Relaxed structures: YMn3Al9

In YMn3Al9, every Al atom was replaced by Zn, Ga or In. Each began in the structure of YMn3Al9, and the atoms and the lattice relaxed within its symmetry.

YMn3Al9 (C2/m), relaxed in r2SCAN:
{"group": "C2/m", "cell": {"a": 4.941, "b": 12.527, "c": 6.704, "beta": 111.22}, "sites": [["Al", "2c", 0, 0, 0.5], ["Al", "8j", 0.0949, 0.389, 0.2118], ["Al", "8j", 0.1789, 0.1774, 0.3371], ["Mn", "2d", 0, 0.5, 0.5], ["Mn", "4e", 0.25, 0.25, 0], ["Y", "2a", 0, 0, 0]]}

YMn3Zn9 (C2/m), spin-polarized, not the ground state, relaxed in r2SCAN (doubtful):
{"group": "C2/m", "cell": {"a": 5.317, "b": 12.517, "c": 6.639, "beta": 112.49}, "sites": [["Mn", "2c", 0, 0, 0.5], ["Mn", "4e", 0.25, 0.25, 0], ["Y", "2a", 0, 0, 0], ["Zn", "2d", 0, 0.5, 0.5], ["Zn", "8j", 0.1115, 0.3914, 0.2194], ["Zn", "8j", 0.1612, 0.1754, 0.3497]]}

YMn3Ga9 (C2/m), spin-polarized, relaxed in r2SCAN (doubtful):
{"group": "C2/m", "cell": {"a": 5.291, "b": 12.704, "c": 6.707, "beta": 111.46}, "sites": [["Ga", "2c", 0, 0, 0.5], ["Ga", "8j", 0.1029, 0.3872, 0.2197], ["Ga", "8j", 0.1729, 0.1754, 0.34], ["Mn", "2d", 0, 0.5, 0.5], ["Mn", "4e", 0.25, 0.25, 0], ["Y", "2a", 0, 0, 0]]}

YMn3In9 (C2/m), spin-polarized, relaxed in r2SCAN (doubtful):
{"group": "C2/m", "cell": {"a": 5.818, "b": 14.265, "c": 7.46, "beta": 110.32}, "sites": [["In", "2c", 0, 0, 0.5], ["In", "8j", 0.0929, 0.3901, 0.212], ["In", "8j", 0.1623, 0.1747, 0.3313], ["Mn", "2d", 0, 0.5, 0.5], ["Mn", "4e", 0.25, 0.25, 0], ["Y", "2a", 0, 0, 0]]}

YMn3Ga9 (C2/m), held on the lattice of YMn3Al9, spin-polarized, relaxed in PBEsol:
{"group": "C2/m", "cell": {"a": 4.943, "b": 12.497, "c": 6.689, "beta": 111.26}, "sites": [["Ga", "2c", 0, 0, 0.5], ["Ga", "8j", 0.0952, 0.3899, 0.2089], ["Ga", "8j", 0.1797, 0.178, 0.3357], ["Mn", "2d", 0, 0.5, 0.5], ["Mn", "4e", 0.25, 0.25, 0], ["Y", "2a", 0, 0, 0]]}

YMn3Ga9 (C2/m), held on the lattice of YMn3Al9, spin-polarized, relaxed in r2SCAN (doubtful):
{"group": "C2/m", "cell": {"a": 4.941, "b": 12.526, "c": 6.704, "beta": 111.22}, "sites": [["Ga", "2c", 0, 0, 0.5], ["Ga", "8j", 0.0985, 0.3874, 0.2167], ["Ga", "8j", 0.1765, 0.1756, 0.3374], ["Mn", "2d", 0, 0.5, 0.5], ["Mn", "4e", 0.25, 0.25, 0], ["Y", "2a", 0, 0, 0]]}
